Relaxed point defects in AlIrCl6 (R3)

Each is one defect in a periodic cell, named by the atoms that it adds and removes. Nearby atoms may have rearranged, and its site needn't be the most stable one. Unless it was free, the lattice is the bulk crystal's, which may come from another functional.

One Cl vacancy (Al6Cl35Ir6, charge -1), loosely relaxed in r2SCAN+rVV10:
47
Lattice="-2.9762 -8.5915 5.7369 -8.9286 1.7183 5.7369 -8.9286 -1.7183 -5.7369" pbc="T T T"
Cl -7.902 -2.895 -1.385
Cl -10.962 -5.113 -1.321
Cl -13.832 -3.331 -1.318
Cl -4.827 -1.727 -1.338
Cl -10.873 -1.631 -1.296
Ir -6.006 -3.319 -0.061
Al -11.858 -6.82 -0.003
Ir -11.847 -3.354 -0.019
Al -14.895 -1.754 0.001
Al -2.948 -1.752 0.008
Al -8.933 -1.206 0.024
Cl -6.993 -5.047 1.19
Cl -9.899 -3.19 1.245
Cl -9.946 -6.951 1.295
Cl -12.69 -5.108 1.321
Cl -15.922 -3.418 1.296
Cl -4.059 -3.333 1.286
Cl -1.047 -1.924 1.332
Cl -12.986 -1.786 1.314
Cl -6.966 -1.665 1.29
Cl -15.781 -0.026 1.288
Cl -12.874 -8.425 1.362
Cl -3.76 -0.042 1.352
Cl -9.977 0.05 1.656
Cl -10.791 -5.716 4.344
Cl -17.016 -8.644 4.405
Cl -7.79 -6.864 4.418
Cl -19.804 -6.729 4.393
Cl -16.751 -5.276 4.397
Cl -8.128 -3.589 4.378
Cl -14.097 -3.388 4.356
Cl -10.908 -1.69 4.428
Cl -7.876 -0.175 4.435
Cl -4.959 -8.636 4.482
Cl -13.848 -6.849 4.515
Cl -4.863 -5.208 4.468
Ir -17.85 -6.876 5.71
Al -8.979 -5.351 5.707
Ir -8.947 -1.839 5.716
Ir -11.876 -7.28 5.759
Ir -5.879 -6.893 5.767
Al -14.815 -5.122 5.781
Cl -7.04 -5.294 7.042
Cl -9.878 -3.602 6.969
Cl -9.935 -6.966 7.058
Cl -15.947 -6.735 7.068
Cl -13.085 -5.035 7.12

One Al vacancy (Al5Cl36Ir6, charge -3), loosely relaxed in r2SCAN+rVV10:
47
Lattice="-2.9762 -8.5915 5.7369 -8.9286 1.7183 5.7369 -8.9286 -1.7183 -5.7369" pbc="T T T"
Cl -7.773 -3.426 -1.404
Cl -10.997 -1.864 -1.378
Cl -11.036 -5.199 -1.298
Cl -13.91 -3.332 -1.342
Cl -4.853 -1.806 -1.327
Al -11.905 -6.847 0.037
Ir -11.921 -3.453 0.006
Ir -5.935 -3.436 -0.019
Al -14.849 -1.743 -0.014
Al -2.992 -1.735 0.008
Cl -12.937 -8.513 1.321
Cl -9.982 -6.967 1.305
Cl -6.849 -5.165 1.28
Cl -15.912 -3.348 1.3
Cl -3.932 -3.332 1.329
Cl -12.981 -1.817 1.311
Cl -1.038 -1.789 1.307
Cl -15.751 -0.032 1.318
Cl -3.867 -0.01 1.287
Cl -12.824 -5.242 1.355
Cl -10.088 -3.467 1.399
Cl -6.838 -1.847 1.377
Cl -9.852 0.165 1.441
Cl -16.973 -8.619 4.41
Cl -5.065 -8.606 4.418
Cl -10.996 -8.452 4.375
Cl -19.828 -6.773 4.422
Cl -7.891 -6.763 4.405
Cl -16.799 -5.246 4.416
Cl -10.818 -5.195 4.404
Cl -4.877 -5.234 4.416
Cl -13.973 -3.514 4.378
Cl -8.039 -3.457 4.412
Cl -10.86 -1.583 4.398
Cl -7.859 -0.063 4.419
Cl -13.87 -6.787 4.468
Ir -17.864 -6.883 5.725
Ir -5.946 -6.873 5.725
Al -8.967 -5.163 5.701
Al -14.849 -5.13 5.735
Ir -8.921 -1.705 5.717
Ir -11.912 -6.86 5.761
Cl -15.928 -6.768 7.043
Cl -9.949 -6.736 7.05
Cl -7.024 -5.237 7.036
Cl -9.797 -3.437 7.049
Cl -13.001 -5.173 7.089

One Al vacancy (Al5Cl36Ir6, charge -2, atomic moments summing to 0.9 μB), loosely relaxed in r2SCAN+rVV10:
47
Lattice="-2.9762 -8.5915 5.7369 -8.9286 1.7183 5.7369 -8.9286 -1.7183 -5.7369" pbc="T T T"
Cl -7.791 -3.395 -1.385
Cl -10.974 -1.865 -1.362
Cl -11.017 -5.196 -1.298
Cl -13.889 -3.352 -1.318
Cl -4.87 -1.793 -1.326
Al -11.904 -6.858 0.025
Ir -11.889 -3.442 0.007
Ir -5.971 -3.413 -0.017
Al -14.853 -1.737 -0.007
Al -2.985 -1.726 -0.002
Cl -12.942 -8.506 1.314
Cl -9.989 -6.977 1.316
Cl -12.819 -5.222 1.336
Cl -6.857 -5.159 1.288
Cl -15.914 -3.34 1.308
Cl -3.959 -3.339 1.304
Cl -12.966 -1.808 1.311
Cl -1.048 -1.794 1.306
Cl -15.746 -0.029 1.321
Cl -3.86 -0.01 1.294
Cl -10.076 -3.458 1.392
Cl -6.857 -1.832 1.362
Cl -9.834 0.144 1.424
Cl -16.97 -8.619 4.413
Cl -5.07 -8.605 4.41
Cl -11.004 -8.482 4.393
Cl -19.817 -6.772 4.421
Cl -7.896 -6.757 4.401
Cl -16.794 -5.247 4.418
Cl -10.843 -5.201 4.418
Cl -4.877 -5.237 4.41
Cl -13.983 -3.486 4.399
Cl -8.048 -3.458 4.409
Cl -10.861 -1.583 4.396
Cl -7.85 -0.074 4.419
Cl -13.871 -6.792 4.459
Ir -17.86 -6.883 5.73
Ir -5.95 -6.872 5.721
Al -8.957 -5.158 5.709
Al -14.864 -5.136 5.737
Ir -8.922 -1.708 5.72
Ir -11.908 -6.897 5.754
Cl -9.945 -6.757 7.044
Cl -7.023 -5.239 7.037
Cl -9.801 -3.44 7.049
Cl -15.925 -6.761 7.051
Cl -12.982 -5.189 7.061

One Ir vacancy (Al6Cl36Ir5, charge -3), loosely relaxed in r2SCAN+rVV10:
47
Lattice="-2.9762 -8.5915 5.7369 -8.9286 1.7183 5.7369 -8.9286 -1.7183 -5.7369" pbc="T T T"
Cl -11.012 -5.202 -1.317
Cl -13.82 -3.332 -1.34
Cl -7.925 -3.326 -1.304
Cl -10.824 -1.791 -1.309
Cl -4.961 -1.764 -1.254
Al -11.908 -6.88 -0.002
Ir -11.901 -3.428 -0.018
Ir -5.968 -3.432 0.02
Al -15.072 -1.836 -0.009
Al -2.775 -1.838 -0.002
Al -8.936 -1.731 0.031
Cl -12.94 -8.47 1.322
Cl -9.999 -6.946 1.34
Cl -12.79 -5.163 1.298
Cl -6.824 -5.199 1.347
Cl -9.965 -3.337 1.333
Cl -4.04 -3.348 1.326
Cl -12.926 -1.766 1.252
Cl -7.035 -1.814 1.341
Cl -15.746 0.013 1.323
Cl -9.8 -0.025 1.327
Cl -3.902 -0.003 1.286
Cl -15.814 -3.27 1.427
Cl -1.16 -1.767 1.431
Cl -8.068 -3.575 4.271
Cl -11.003 -1.559 4.283
Cl -7.746 -0.023 4.284
Cl -11.039 -8.637 4.409
Cl -5.071 -8.605 4.417
Cl -13.874 -6.755 4.412
Cl -7.91 -6.822 4.439
Cl -10.872 -5.257 4.399
Cl -16.774 -5.215 4.429
Cl -4.868 -5.247 4.414
Cl -16.912 -8.567 4.462
Cl -19.794 -6.777 4.456
Cl -13.989 -3.451 4.451
Ir -11.898 -6.887 5.717
Ir -5.971 -6.886 5.729
Al -14.874 -5.137 5.741
Al -8.93 -4.923 5.728
Ir -17.837 -6.863 5.753
Cl -9.947 -6.826 6.979
Cl -12.953 -5.259 7.047
Cl -7.004 -5.242 7.039
Cl -15.892 -6.758 7.069
Cl -9.817 -3.569 7.16

One interstitial Cl atom (Al6Cl37Ir6, charge +1), loosely relaxed in r2SCAN+rVV10:
49
Lattice="-2.9762 -8.5915 5.7369 -8.9286 1.7183 5.7369 -8.9286 -1.7183 -5.7369" pbc="T T T"
Cl -10.998 -5.124 -1.475
Cl -13.812 -3.146 -1.523
Cl -7.864 -3.314 -1.263
Cl -4.882 -1.834 -1.301
Cl -10.754 -1.741 -1.35
Al -11.853 -6.96 -0.312
Ir -11.906 -3.365 -0.153
Al -14.886 -1.648 -0.086
Al -2.944 -1.73 -0.022
Ir -5.937 -3.394 0.089
Al -8.887 -1.727 0.056
Cl -13.075 -5.128 0.73
Cl -12.855 -8.545 1.038
Cl -10.095 -6.887 1.198
Cl -15.856 -3.287 1.228
Cl -12.952 -1.786 1.229
Cl -15.769 0.033 1.242
Cl -10.033 -3.368 1.277
Cl -1.011 -1.781 1.26
Cl -3.797 0.018 1.251
Cl -3.974 -3.284 1.37
Cl -7.01 -1.763 1.38
Cl -9.769 -0.066 1.44
Cl -6.88 -5.065 1.47
Cl -13.403 -5.909 2.82
Cl -19.663 -6.763 4.203
Cl -4.865 -5.337 4.164
Cl -5.09 -8.679 4.298
Cl -7.858 -0.05 4.35
Cl -16.91 -8.52 4.4
Cl -7.95 -6.789 4.36
Cl -8.054 -3.463 4.358
Cl -10.874 -1.65 4.417
Cl -11.016 -8.587 4.494
Cl -10.864 -5.251 4.524
Cl -16.689 -5.169 4.467
Cl -13.969 -3.441 4.584
Cl -13.895 -6.938 4.751
Ir -5.937 -6.905 5.575
Ir -17.841 -6.809 5.694
Al -8.898 -5.149 5.711
Ir -8.895 -1.707 5.681
Ir -11.882 -6.895 5.875
Al -14.942 -5.007 5.972
Cl -6.968 -5.275 6.93
Cl -9.717 -3.429 7.048
Cl -9.898 -6.768 7.091
Cl -15.989 -6.703 7.139
Cl -12.962 -5.251 7.175

One interstitial Cl atom (Al6Cl37Ir6, charge -1), loosely relaxed in r2SCAN+rVV10:
49
Lattice="-2.9762 -8.5915 5.7369 -8.9286 1.7183 5.7369 -8.9286 -1.7183 -5.7369" pbc="T T T"
Cl -11.015 -5.143 -1.355
Cl -13.928 -3.323 -1.431
Cl -10.901 -1.762 -1.41
Cl -8.046 -3.367 -1.234
Cl -5.372 -1.561 -0.957
Al -2.972 -1.766 -0.317
Ir -11.98 -3.398 -0.108
Al -14.982 -1.721 -0.095
Al -11.855 -6.787 0.024
Al -9.028 -1.697 -0.026
Ir -6.126 -3.407 0.145
Cl -13.061 -1.768 1.119
Cl -15.788 0.043 1.207
Cl -9.858 0.067 1.163
Cl -9.889 -6.883 1.258
Cl -12.775 -5.085 1.314
Cl -10.121 -3.237 1.309
Cl -4.121 -3.24 1.316
Cl -1.123 -1.991 1.311
Cl -3.653 -0.045 1.331
Cl -6.833 -5.277 1.396
Cl -15.836 -3.274 1.383
Cl -12.797 -8.329 1.473
Cl -7.254 -1.865 1.487
Cl -11.947 -0.085 3.219
Cl -17.113 -8.608 4.279
Cl -13.784 -6.62 4.286
Cl -16.762 -5.171 4.338
Cl -11.065 -8.647 4.35
Cl -19.825 -6.666 4.383
Cl -10.631 -5.324 4.359
Cl -14.068 -3.289 4.438
Cl -7.999 -0.239 4.444
Cl -7.704 -6.85 4.515
Cl -4.849 -5.138 4.521
Cl -7.887 -3.595 4.565
Cl -4.629 -8.371 4.716
Cl -10.837 -2.193 4.764
Ir -11.862 -6.86 5.626
Ir -17.851 -6.819 5.62
Al -14.848 -5.083 5.674
Al -8.817 -5.281 5.813
Ir -5.787 -6.81 5.898
Ir -8.881 -1.913 5.886
Cl -15.878 -6.765 6.854
Cl -12.901 -5.2 6.947
Cl -9.955 -6.912 7.007
Cl -7.006 -5.3 7.223
Cl -9.695 -3.643 7.224

One interstitial Al atom (Al7Cl36Ir6, charge +3), loosely relaxed in r2SCAN+rVV10:
49
Lattice="-2.9762 -8.5915 5.7369 -8.9286 1.7183 5.7369 -8.9286 -1.7183 -5.7369" pbc="T T T"
Cl -13.886 -3.451 -1.285
Cl -7.884 -3.309 -1.301
Cl -10.837 -1.832 -1.315
Cl -4.858 -1.772 -1.306
Cl -11.005 -5.189 -1.236
Al -11.672 -6.964 0.023
Al -14.871 -5.131 0.029
Ir -11.887 -3.408 0.02
Ir -5.934 -3.404 0.01
Al -8.888 -1.683 0.004
Al -2.982 -1.707 0.004
Al -14.858 -1.436 0.033
Cl -12.872 -8.442 1.281
Cl -12.922 -5.107 1.337
Cl -6.822 -5.129 1.339
Cl -15.865 -3.461 1.342
Cl -9.983 -3.291 1.343
Cl -3.984 -3.3 1.327
Cl -12.983 -1.754 1.28
Cl -7.001 -1.775 1.334
Cl -1.037 -1.825 1.334
Cl -9.808 0.01 1.315
Cl -9.913 -6.927 1.399
Cl -3.788 0.037 1.359
Cl -15.75 0.056 1.414
Cl -10.887 -5.212 4.338
Cl -11.046 -8.591 4.405
Cl -5.08 -8.552 4.442
Cl -16.921 -8.535 4.375
Cl -19.764 -6.763 4.366
Cl -13.855 -6.743 4.431
Cl -16.781 -5.202 4.436
Cl -13.982 -3.424 4.429
Cl -7.873 -3.397 4.437
Cl -10.8 -1.546 4.398
Cl -7.917 -6.722 4.503
Cl -4.972 -5.096 4.45
Cl -7.8 -0.023 4.504
Ir -11.926 -6.863 5.734
Al -9.166 -5.269 5.733
Ir -8.912 -1.69 5.742
Ir -17.814 -6.826 5.754
Ir -5.93 -6.843 5.764
Al -14.856 -5.101 5.766
Cl -9.808 -3.476 6.984
Cl -9.979 -6.796 7.12
Cl -15.899 -6.728 7.076
Cl -12.953 -5.221 7.073
Cl -6.879 -5.098 7.079

One interstitial Al atom (Al7Cl36Ir6, charge +2, atomic moments summing to 0.9 μB), loosely relaxed in r2SCAN+rVV10:
49
Lattice="-2.9762 -8.5915 5.7369 -8.9286 1.7183 5.7369 -8.9286 -1.7183 -5.7369" pbc="T T T"
Cl -13.88 -3.365 -1.285
Cl -7.887 -3.304 -1.304
Cl -10.801 -1.792 -1.298
Cl -4.869 -1.799 -1.28
Cl -10.92 -5.127 -1.211
Al -11.745 -6.938 -0.039
Ir -11.9 -3.382 0.023
Ir -5.943 -3.438 0.016
Al -8.874 -1.681 0.017
Al -14.854 -1.45 0.006
Al -3.027 -1.68 0.102
Cl -12.887 -8.403 1.247
Cl -6.839 -5.164 1.344
Cl -12.926 -5.082 1.339
Cl -15.829 -3.461 1.316
Cl -3.975 -3.424 1.304
Cl -9.991 -3.268 1.347
Cl -6.995 -1.805 1.347
Cl -12.977 -1.713 1.284
Cl -9.783 0.01 1.346
Cl -9.959 -6.932 1.364
Cl -1.022 -1.855 1.377
Cl -15.764 0.048 1.388
Cl -3.851 -0.182 1.549
Cl -19.774 -6.733 4.324
Cl -4.835 -4.862 4.306
Cl -11.018 -8.587 4.423
Cl -16.925 -8.526 4.362
Cl -16.777 -5.206 4.433
Cl -10.887 -5.206 4.364
Cl -13.995 -3.457 4.427
Cl -7.867 -3.389 4.38
Cl -10.816 -1.545 4.43
Cl -5.13 -8.607 4.498
Cl -13.848 -6.763 4.456
Cl -7.941 -6.732 4.476
Cl -7.82 -0.009 4.488
Ir -17.85 -6.827 5.731
Al -9.109 -5.282 5.723
Al -5.902 -3.434 5.691
Ir -8.884 -1.702 5.738
Ir -11.905 -6.861 5.755
Ir -5.978 -6.843 5.778
Al -14.86 -5.122 5.78
Cl -6.893 -5.062 7.026
Cl -9.792 -3.478 6.977
Cl -9.956 -6.792 7.127
Cl -15.933 -6.74 7.074
Cl -12.969 -5.241 7.097

One interstitial Ir atom (Al6Cl36Ir7, charge +3), loosely relaxed in r2SCAN+rVV10:
49
Lattice="-2.9762 -8.5915 5.7369 -8.9286 1.7183 5.7369 -8.9286 -1.7183 -5.7369" pbc="T T T"
Cl -9.735 -3.539 -4.177
Cl -7.894 -3.341 -1.46
Cl -4.996 -1.834 -1.498
Cl -11.029 -5.124 -1.437
Cl -13.878 -3.356 -1.291
Cl -10.853 -1.742 -1.31
Al -3.213 -1.725 -0.173
Al -14.721 -1.539 -0.205
Ir -5.998 -3.466 -0.092
Ir -11.881 -3.425 -0.042
Al -11.981 -7.028 0.125
Al -9.043 -1.549 0.108
Cl -7.057 -1.821 1.228
Cl -15.67 -0.02 1.237
Cl -10.001 -6.967 1.276
Cl -12.729 -5.186 1.28
Cl -6.854 -5.165 1.26
Cl -9.937 -3.317 1.258
Cl -4.081 -3.293 1.254
Cl -13 -1.859 1.277
Cl -3.868 -0.09 1.281
Cl -12.993 -8.56 1.433
Cl -9.852 0.077 1.42
Cl -16.059 -3.565 1.58
Ir -17.871 -3.425 3.144
Cl -16.916 -8.493 4.256
Cl -7.804 -6.897 4.294
Cl -16.843 -5.219 4.311
Cl -11.072 -8.585 4.434
Cl -19.853 -6.775 4.425
Cl -13.839 -6.704 4.448
Cl -4.859 -5.274 4.449
Cl -13.983 -3.488 4.398
Cl -7.786 -0.165 4.449
Cl -4.973 -8.695 4.531
Cl -10.815 -5.188 4.516
Cl -8.112 -3.499 4.461
Cl -10.863 -1.57 4.461
Al -8.814 -5.391 5.579
Ir -5.929 -6.941 5.744
Ir -17.868 -6.83 5.66
Ir -11.896 -6.831 5.79
Al -14.712 -5.118 5.849
Ir -8.925 -1.735 5.773
Cl -15.913 -6.716 6.978
Cl -7.038 -5.279 7.002
Cl -9.924 -6.747 7.05
Cl -12.883 -5.194 7.16
Cl -9.942 -3.219 7.317

One interstitial Ir atom (Al6Cl36Ir7, charge +2, atomic moments summing to 0.9 μB), loosely relaxed in r2SCAN+rVV10:
49
Lattice="-2.9762 -8.5915 5.7369 -8.9286 1.7183 5.7369 -8.9286 -1.7183 -5.7369" pbc="T T T"
Cl -9.702 -3.57 -4.179
Cl -11.16 -5.159 -1.374
Cl -7.885 -3.359 -1.435
Cl -13.854 -3.296 -1.372
Cl -4.975 -1.824 -1.436
Cl -10.846 -1.776 -1.33
Ir -5.988 -3.474 -0.065
Al -14.827 -1.652 -0.087
Al -3.181 -1.739 -0.104
Ir -11.934 -3.413 -0.03
Al -11.97 -6.929 0.065
Al -9.042 -1.608 0.077
Cl -15.796 -3.412 1.226
Cl -7.069 -1.842 1.246
Cl -10.003 -6.925 1.264
Cl -12.789 -5.156 1.306
Cl -6.861 -5.189 1.26
Cl -9.975 -3.329 1.268
Cl -4.072 -3.311 1.302
Cl -12.962 -1.765 1.28
Cl -3.833 -0.087 1.332
Cl -15.73 0.014 1.258
Cl -12.962 -8.509 1.396
Cl -9.853 0.045 1.387
Ir -17.84 -3.452 3.171
Cl -16.983 -8.554 4.331
Cl -16.799 -5.247 4.295
Cl -11.06 -8.603 4.436
Cl -7.837 -6.896 4.35
Cl -19.857 -6.751 4.41
Cl -13.834 -6.732 4.438
Cl -4.909 -5.28 4.446
Cl -13.971 -3.49 4.408
Cl -8.102 -3.506 4.422
Cl -7.835 -0.117 4.378
Cl -10.815 -5.192 4.522
Cl -10.885 -1.597 4.51
Cl -4.983 -8.699 4.552
Al -8.825 -5.341 5.627
Ir -17.882 -6.832 5.667
Ir -8.88 -1.715 5.736
Ir -5.933 -6.934 5.763
Ir -11.896 -6.849 5.783
Al -14.747 -5.139 5.814
Cl -15.921 -6.731 6.981
Cl -7.032 -5.271 7.029
Cl -9.935 -6.751 7.065
Cl -12.908 -5.217 7.142
Cl -9.821 -3.252 7.284

Cl in place of one Al atom (Al5Cl37Ir6, charge -2), loosely relaxed in r2SCAN+rVV10:
48
Lattice="-2.9762 -8.5915 5.7369 -8.9286 1.7183 5.7369 -8.9286 -1.7183 -5.7369" pbc="T T T"
Cl -11.397 -2.16 -1.676
Cl -7.694 -3.653 -1.409
Cl -9.496 -1.091 -1.421
Cl -11.029 -5.298 -1.306
Cl -14.047 -3.493 -1.272
Cl -4.873 -1.871 -1.348
Al -11.88 -6.933 0.034
Ir -11.991 -3.592 -0.008
Ir -5.904 -3.492 0.013
Al -14.885 -1.786 0.018
Al -3.015 -1.721 -0.018
Cl -3.965 0.016 1.216
Cl -12.953 -8.553 1.285
Cl -9.965 -7.025 1.329
Cl -6.81 -5.202 1.343
Cl -10.075 -3.455 1.257
Cl -12.974 -1.902 1.295
Cl -1.058 -1.723 1.281
Cl -12.759 -5.304 1.414
Cl -15.954 -3.332 1.353
Cl -3.915 -3.293 1.357
Cl -6.874 -1.897 1.365
Cl -15.726 -0.063 1.363
Cl -9.731 0.239 1.563
Cl -16.943 -8.673 4.445
Cl -5.127 -8.585 4.387
Cl -19.789 -6.839 4.45
Cl -7.905 -6.668 4.409
Cl -16.748 -5.311 4.45
Cl -4.85 -5.238 4.423
Cl -13.899 -3.557 4.438
Cl -8.044 -3.401 4.428
Cl -10.856 -1.556 4.388
Cl -7.852 -0.034 4.431
Cl -10.792 -5.107 4.476
Cl -10.676 -8.311 4.577
Cl -13.763 -6.778 4.558
Ir -5.97 -6.85 5.708
Ir -8.933 -1.659 5.73
Ir -17.825 -6.935 5.761
Al -14.831 -5.143 5.787
Al -8.918 -5.058 5.764
Ir -11.811 -6.761 5.884
Cl -6.965 -5.181 7.049
Cl -15.892 -6.812 7.082
Cl -9.79 -3.367 7.095
Cl -9.869 -6.607 7.178
Cl -12.967 -5.16 7.164

Cl in place of one Al atom (Al5Cl37Ir6, charge -4), loosely relaxed in r2SCAN+rVV10:
48
Lattice="-2.9762 -8.5915 5.7369 -8.9286 1.7183 5.7369 -8.9286 -1.7183 -5.7369" pbc="T T T"
Cl -9.325 -1.936 -2.696
Cl -11.051 -4.945 -1.169
Cl -13.94 -3.296 -1.234
Cl -4.887 -1.856 -1.178
Cl -7.662 -3.561 -1.093
Cl -11.364 -1.503 -0.773
Al -11.895 -6.724 -0.024
Al -2.936 -1.764 -0.019
Al -14.97 -1.699 -0.001
Ir -5.797 -3.551 0.203
Ir -12.101 -3.372 0.278
Cl -12.86 -8.434 1.126
Cl -0.934 -1.86 1.064
Cl -16.022 -3.361 1.239
Cl -15.893 0.064 1.198
Cl -9.968 -6.896 1.271
Cl -3.716 0.012 1.296
Cl -12.888 -5.307 1.447
Cl -6.78 -5.275 1.442
Cl -3.733 -3.307 1.459
Cl -10.216 -3.412 1.62
Cl -6.727 -1.944 1.582
Cl -13.275 -1.83 1.574
Cl -9.75 0.183 1.61
Cl -5.085 -8.596 4.335
Cl -19.767 -6.573 4.295
Cl -4.883 -5.149 4.348
Cl -7.993 -3.644 4.289
Cl -10.936 -1.619 4.283
Cl -7.86 -0.11 4.296
Cl -17.038 -8.602 4.393
Cl -7.923 -6.872 4.43
Cl -16.674 -5.211 4.414
Cl -10.816 -5.247 4.443
Cl -13.866 -3.57 4.521
Cl -10.821 -8.436 4.623
Cl -13.784 -6.841 4.578
Ir -8.946 -1.804 5.521
Ir -5.908 -6.843 5.65
Ir -17.866 -6.83 5.668
Al -8.921 -5.2 5.674
Al -14.804 -5.188 5.82
Ir -11.832 -6.834 5.91
Cl -15.959 -6.839 7.048
Cl -6.976 -5.23 7.006
Cl -9.788 -3.464 6.954
Cl -9.863 -6.701 7.159
Cl -12.991 -5.195 7.216

Cl in place of one Al atom (Al5Cl37Ir6, charge -1, atomic moments summing to 0.9 μB), loosely relaxed in r2SCAN+rVV10:
48
Lattice="-2.9762 -8.5915 5.7369 -8.9286 1.7183 5.7369 -8.9286 -1.7183 -5.7369" pbc="T T T"
Cl -11.401 -2.131 -1.682
Cl -7.708 -3.665 -1.388
Cl -4.908 -1.861 -1.351
Cl -9.476 -1.115 -1.438
Cl -11.04 -5.29 -1.328
Cl -14.046 -3.504 -1.25
Al -11.876 -6.937 0.031
Ir -11.979 -3.581 -0.023
Ir -5.967 -3.477 0.012
Al -14.887 -1.768 0.025
Al -3.006 -1.704 -0.039
Cl -10.043 -3.426 1.193
Cl -3.967 0.006 1.21
Cl -12.954 -8.552 1.281
Cl -9.96 -7.013 1.328
Cl -6.83 -5.208 1.348
Cl -3.965 -3.314 1.311
Cl -12.964 -1.897 1.295
Cl -6.916 -1.919 1.345
Cl -1.086 -1.736 1.291
Cl -12.736 -5.286 1.408
Cl -15.961 -3.318 1.368
Cl -15.731 -0.051 1.366
Cl -9.677 0.202 1.542
Cl -5.132 -8.588 4.373
Cl -19.776 -6.832 4.449
Cl -7.909 -6.66 4.406
Cl -16.722 -5.321 4.45
Cl -4.851 -5.242 4.425
Cl -8.049 -3.393 4.434
Cl -10.862 -1.559 4.387
Cl -7.855 -0.035 4.44
Cl -16.942 -8.671 4.45
Cl -10.801 -5.106 4.493
Cl -13.886 -3.526 4.496
Cl -10.656 -8.317 4.593
Cl -13.744 -6.778 4.556
Ir -5.972 -6.85 5.703
Ir -8.941 -1.658 5.74
Ir -17.821 -6.93 5.766
Al -14.83 -5.183 5.808
Al -8.907 -5.055 5.774
Ir -11.794 -6.772 5.891
Cl -6.957 -5.182 7.049
Cl -15.888 -6.818 7.097
Cl -9.794 -3.368 7.102
Cl -9.858 -6.611 7.187
Cl -12.958 -5.175 7.17

Cl in place of one Al atom (Al5Cl37Ir6, charge -3, atomic moments summing to 0.8 μB), loosely relaxed in r2SCAN+rVV10:
48
Lattice="-2.9762 -8.5915 5.7369 -8.9286 1.7183 5.7369 -8.9286 -1.7183 -5.7369" pbc="T T T"
Cl -10.426 -2.191 -2.589
Cl -7.749 -3.448 -1.278
Cl -4.873 -1.832 -1.349
Cl -13.691 -3.205 -1.232
Cl -10.955 -5.031 -1.071
Cl -10.89 -1.515 -0.346
Al -2.954 -1.728 -0.112
Al -11.88 -6.8 0.029
Ir -5.874 -3.45 0.037
Al -14.862 -1.727 0.033
Ir -11.918 -3.405 0.373
Cl -0.921 -1.83 1.029
Cl -3.893 0.009 1.128
Cl -12.902 -8.472 1.206
Cl -15.938 -3.406 1.195
Cl -3.816 -3.297 1.303
Cl -15.821 -0.022 1.305
Cl -9.991 -6.981 1.377
Cl -12.914 -5.295 1.403
Cl -6.787 -5.16 1.364
Cl -6.735 -1.854 1.456
Cl -13.172 -1.873 1.625
Cl -9.751 0.301 1.72
Cl -10.125 -3.602 1.792
Cl -5.051 -8.559 4.321
Cl -7.971 -3.596 4.276
Cl -10.861 -1.576 4.255
Cl -7.724 -0.103 4.302
Cl -7.887 -6.809 4.35
Cl -19.748 -6.67 4.39
Cl -10.836 -5.295 4.403
Cl -4.821 -5.165 4.364
Cl -13.954 -3.547 4.433
Cl -16.91 -8.595 4.508
Cl -11 -8.512 4.533
Cl -16.758 -5.227 4.495
Cl -13.844 -6.815 4.588
Ir -8.874 -1.763 5.503
Ir -5.922 -6.842 5.636
Al -8.928 -5.183 5.63
Ir -17.846 -6.857 5.777
Al -14.818 -5.13 5.825
Ir -11.869 -6.851 5.871
Cl -9.785 -3.431 6.898
Cl -7.001 -5.233 6.986
Cl -15.925 -6.771 7.128
Cl -9.87 -6.709 7.08
Cl -12.945 -5.12 7.143

Cl in place of one Ir atom (Al6Cl37Ir5, charge -2), loosely relaxed in r2SCAN+rVV10:
48
Lattice="-2.9762 -8.5915 5.7369 -8.9286 1.7183 5.7369 -8.9286 -1.7183 -5.7369" pbc="T T T"
Cl -5.011 -1.732 -1.354
Cl -7.934 -3.353 -1.312
Cl -13.778 -3.315 -1.35
Cl -10.82 -1.811 -1.328
Cl -10.984 -5.192 -1.245
Al -2.929 -1.727 -0.19
Ir -11.884 -3.411 0.011
Ir -5.962 -3.404 -0.019
Al -14.999 -1.799 -0.021
Al -8.938 -1.744 0.013
Al -11.891 -6.846 0.064
Cl -12.876 -1.7 1.231
Cl -1.125 -1.442 1.248
Cl -3.914 0.016 1.167
Cl -12.98 -8.447 1.341
Cl -6.765 -5.153 1.347
Cl -12.774 -5.135 1.347
Cl -4.014 -3.257 1.255
Cl -7.029 -1.802 1.314
Cl -15.708 0.018 1.338
Cl -9.798 -0.025 1.289
Cl -9.985 -6.948 1.395
Cl -9.946 -3.319 1.358
Cl -15.653 -3.246 1.447
Cl -11.021 -1.468 4.214
Cl -11.066 -8.662 4.348
Cl -5.057 -8.551 4.291
Cl -7.835 -6.807 4.29
Cl -7.715 -0.019 4.307
Cl -16.903 -8.522 4.446
Cl -13.865 -6.737 4.397
Cl -10.84 -5.264 4.391
Cl -4.819 -5.191 4.408
Cl -8.142 -3.497 4.432
Cl -13.961 -3.434 4.442
Cl -16.774 -5.182 4.453
Cl -19.823 -6.796 4.555
Al -8.84 -5.151 5.585
Ir -11.89 -6.912 5.675
Ir -5.925 -6.859 5.65
Al -14.85 -5.116 5.733
Ir -17.825 -6.844 5.777
Cl -9.877 -6.978 6.86
Cl -12.919 -5.274 7.026
Cl -6.978 -5.273 6.992
Cl -15.862 -6.732 7.059
Cl -9.824 -1.979 7.233
Cl -9.831 -4.139 7.416
